Relaxed structures from a DFT study of a regular O atom near the interface of amorphous Al2O3 on amorphous InGa3Zn2O8

They can include metastable forms and reference structures, such as a clean host or a free molecule. Learned potentials proposed many of the starting structures, and made any amorphous part.

A reaction's end (Al52Ga30HIn10O158Zn20, charge +1), relaxed in HSE06:
271
Lattice="11 0 0 0 11 0 0 0 25.3497" pbc="T T T"
Ga 8.36 3.933 0.215
O 7.849 9.366 0.219
O 0.266 9.904 0.279
In 2.532 3.902 0.397
Zn 7.5 0.306 0.691
Zn 3.578 0.677 0.672
O 5.592 7.201 0.674
Ga 9.57 9.094 0.916
Ga 5.539 5.252 0.95
Ga 3.449 7.343 0.982
O 3.681 5.47 1.119
O 8.936 5.494 1.128
O 5.785 3.197 1.197
In 10.966 6.199 1.219
O 1.513 7.719 1.174
O 8.978 2.86 1.593
Zn 10.929 2.887 1.646
O 0.327 0.998 1.745
O 2.956 2.305 1.667
O 3.267 10.114 1.745
Zn 1.42 9.692 1.89
O 8.96 10.549 2.135
O 6.261 0.37 2.203
O 0.713 4.498 2.339
O 9.86 7.806 2.316
Ga 6.033 2.118 2.619
Zn 8.283 6.418 2.738
O 5.977 5.534 2.79
O 3.931 7.812 2.766
Ga 10.258 0.4 3.133
O 7.24 8 3.118
Zn 8.686 3.676 3.267
Ga 5.606 7.301 3.376
Ga 2.808 2.029 3.451
Ga 3.841 9.879 3.452
In 7.269 10.012 3.454
O 0.347 9.852 3.592
O 7.262 2.481 3.948
O 4.631 2.569 3.851
Zn 4.744 4.605 3.901
O 0.912 6.749 3.914
Ga 10.675 8.098 3.957
O 2.875 0.367 4.139
Ga 1.224 4.835 4.069
O 9.968 1.849 4.301
O 8.696 5.252 4.288
Zn 2.771 7.145 4.282
O 5.408 9.717 4.38
O 1.732 2.962 4.569
O 3.065 5.222 4.648
O 8.594 10.692 4.932
O 2.941 8.915 5.024
Zn 1.589 10.346 5.092
Ga 8.266 1.532 5.222
O 5.145 7.193 5.204
Ga 5.452 2.472 5.551
O 5.879 4.279 5.626
O 10.005 8.045 5.645
O 0.473 4.703 5.808
Zn 10.679 2.905 5.859
Ga 4.597 8.838 5.966
O 6.596 1.152 6.087
In 7.799 4.973 6.159
O 8.695 2.881 6.533
In 2.409 3.886 6.491
Zn 4.783 5.837 6.484
Zn 10.703 6.341 6.562
O 4.024 2.469 6.733
In 9.069 9.596 6.672
O 0.571 10.339 6.681
O 4.524 10.43 6.985
O 7.066 9.177 7.222
O 0.949 2.486 7.442
Ga 6.291 10.833 7.375
O 9.135 5.736 7.472
O 1.211 7.096 7.536
Zn 1.543 0.624 7.73
O 3.509 5.124 7.734
O 6.299 5.916 7.74
O 4.204 8.027 7.796
Ga 0.827 8.812 7.762
O 8.82 0.295 8.029
Ga 4.429 1.952 8.437
In 8.039 2.243 8.536
O 10.092 8.996 8.528
O 6.124 1.211 8.685
Zn 2.788 6.702 8.7
Ga 3.856 9.778 8.657
In 6.154 7.823 8.761
O 3.153 0.756 8.879
O 2.033 9.548 8.886
Ga 5.502 4.833 9.086
Ga 0.382 2.724 9.207
Zn 8.82 5.111 9.236
O 7.155 3.994 9.422
O 9.67 3.207 9.562
O 5.479 9.72 9.601
O 0.253 0.867 9.696
O 4.466 3.324 9.652
Ga 9.634 10.859 9.678
O 1.571 3.935 9.924
Ga 9.517 7.954 9.934
O 4.888 6.316 10.029
O 7.771 7.455 9.971
Zn 1.939 0.053 10.352
O 9.978 6.258 10.444
Zn 6.32 0.227 10.534
O 8.262 0.947 10.535
O 2.042 6.906 10.636
Ga 3.075 3.346 10.865
O 9.835 9.484 11.023
In 0.678 5.4 11.223
O 2.983 9.771 11.31
O 2.462 1.724 11.529
H 7.328 4.21 11.522
In 9.289 2.374 11.699
Zn 7.883 6.532 11.725
Ga 4.469 6.373 11.82
Ga 2.194 8.263 11.902
O 5.368 0.982 12.056
O 10.846 3.615 12.122
O 8.068 4.484 12.089
O 3.617 4.652 12.064
Zn 3.767 0.047 12.522
O 6.11 6.928 12.467
O 10.401 0.959 12.873
Ga 1.187 1.42 12.875
Ga 9.904 9.142 12.878
O 3.509 7.477 12.994
O 8.525 7.894 13.02
O 0.647 8.325 13.018
O 0.695 5.642 13.316
Ga 6.232 1.782 13.424
O 8.091 2.087 13.557
O 6.042 3.61 13.64
Ga 6.762 8.266 13.614
O 2.102 10.98 13.56
Zn 4.168 4.113 13.795
O 6.567 10.059 13.832
Al 7.826 4.048 13.882
Al 0.164 4.06 13.877
O 1.383 2.773 14.022
Al 0.74 7.061 14.3
O 9.736 10.006 14.497
Ga 9.499 0.902 14.64
O 9.52 4.025 14.587
O 7.513 5.592 14.794
Al 3.781 7.501 14.849
O 4.243 5.703 15.015
O 5.554 1.361 15.14
O 5.812 7.613 15.139
O 3.476 9.282 15.148
Al 2.119 10.443 15.22
O 2.134 6.815 15.29
O 10.368 7.264 15.35
Al 6.498 10.838 15.383
O 3.337 3.433 15.514
Al 5.904 5.8 15.655
Al 8.801 6.484 15.741
Al 1.524 2.522 15.814
O 0.851 4.298 15.815
O 8.092 0.4 15.928
O 10.583 1.923 15.874
Al 2.563 5.133 15.854
Al 10.016 8.97 15.993
O 0.75 9.633 16.047
O 2.344 0.972 16.053
O 8.32 8.202 16.115
Al 4.833 2.696 16.19
Al 9.857 3.567 16.392
O 5.875 4.122 16.476
O 5.809 9.781 16.578
Al 6.669 8.202 16.79
Al 4.152 9.318 16.817
O 9.058 5.179 16.936
O 8.167 2.876 16.966
O 4.122 7.603 17.047
O 6.766 6.357 17.197
Al 7.389 4.427 17.379
Al 8.047 1.218 17.508
O 2.646 5.284 17.6
O 2.953 10.204 17.615
O 4.404 1.944 17.677
O 1.641 2.587 17.762
Al 1.22 9.62 17.784
Al 2.775 1.034 17.918
O 10.285 9.122 18.09
O 10.426 3.481 18.192
Al 2.932 6.948 18.159
O 1.492 7.956 18.25
O 6.634 0.607 18.358
Al 1.293 4.334 18.376
O 9.479 0.833 18.464
Al 0.032 1.816 18.528
O 6.951 8.509 18.516
O 1 0.224 18.572
O 0.227 5.731 18.601
Al 9.572 5.06 18.966
Al 7.355 6.81 18.974
Al 10.852 7.433 18.972
O 7.612 4.778 19.099
O 9.102 6.86 19.092
Al 5.236 1.533 19.222
Al 9.575 10.272 19.331
Al 6.47 10.018 19.465
O 4.77 9.352 19.58
O 3.484 0.93 19.666
O 3.555 6.775 19.777
O 6.063 2.889 20.144
O 1.986 4.249 20.087
O 6.05 6.422 20.113
O 0.582 1.91 20.237
O 8.093 10.145 20.22
Al 1.095 0.163 20.469
Al 6.229 4.679 20.544
O 5.786 0.439 20.637
Al 4.986 7.833 20.59
O 2.191 9.744 20.584
O 9.887 4.698 20.685
O 0.282 7.492 20.688
Al 3.871 10.46 20.67
Al 3.042 5.492 20.846
O 10.557 10.324 20.756
Al 1.402 3.031 21.256
O 4.462 4.578 21.397
O 6.358 8.688 21.445
Al 6.672 1.788 21.492
Al 1.818 8.158 21.532
Al 0.145 5.824 21.551
O 1.902 6.262 21.939
O 3.694 8.222 21.857
Al 7.726 9.611 21.872
O 8.344 2.351 21.968
O 7.275 4.871 22.037
Al 8.957 4.208 22.142
O 1.094 0.418 22.262
O 2.773 2.441 22.259
O 0.518 3.992 22.399
O 3.994 10.932 22.48
Al 10.723 10.19 22.579
Al 4.225 3.364 22.659
O 9.193 9.068 22.705
O 7.202 0.126 22.831
O 5.708 2.424 22.849
O 9.876 6.031 22.777
Al 2.563 0.816 23.042
O 0.91 8.843 23.034
Al 6.652 5.774 23.435
O 5.094 6.423 23.375
Al 8.542 1.392 23.469
Al 9.334 7.483 23.534
Al 4.285 7.928 23.465
Al 5.464 10.833 23.501
O 10.032 0.486 23.867
O 9.323 3.751 23.936
O 7.655 7.13 24.001
Al 0.087 3.969 24.067
O 5.485 9.154 24.076
O 4.114 3.478 24.415
O 2.968 8.041 24.63
O 2.144 0.546 24.693
Al 5.762 2.587 24.773
O 6.692 4.604 24.828
Al 1.131 8.405 24.777
O 5.177 0.852 24.912
O 7.577 1.916 24.867
O 0.967 5.151 25.012
O 10.34 7.718 24.979
Al 6.646 8.201 25.028
O 0.565 2.595 25.067
Al 0.435 0.756 25.223
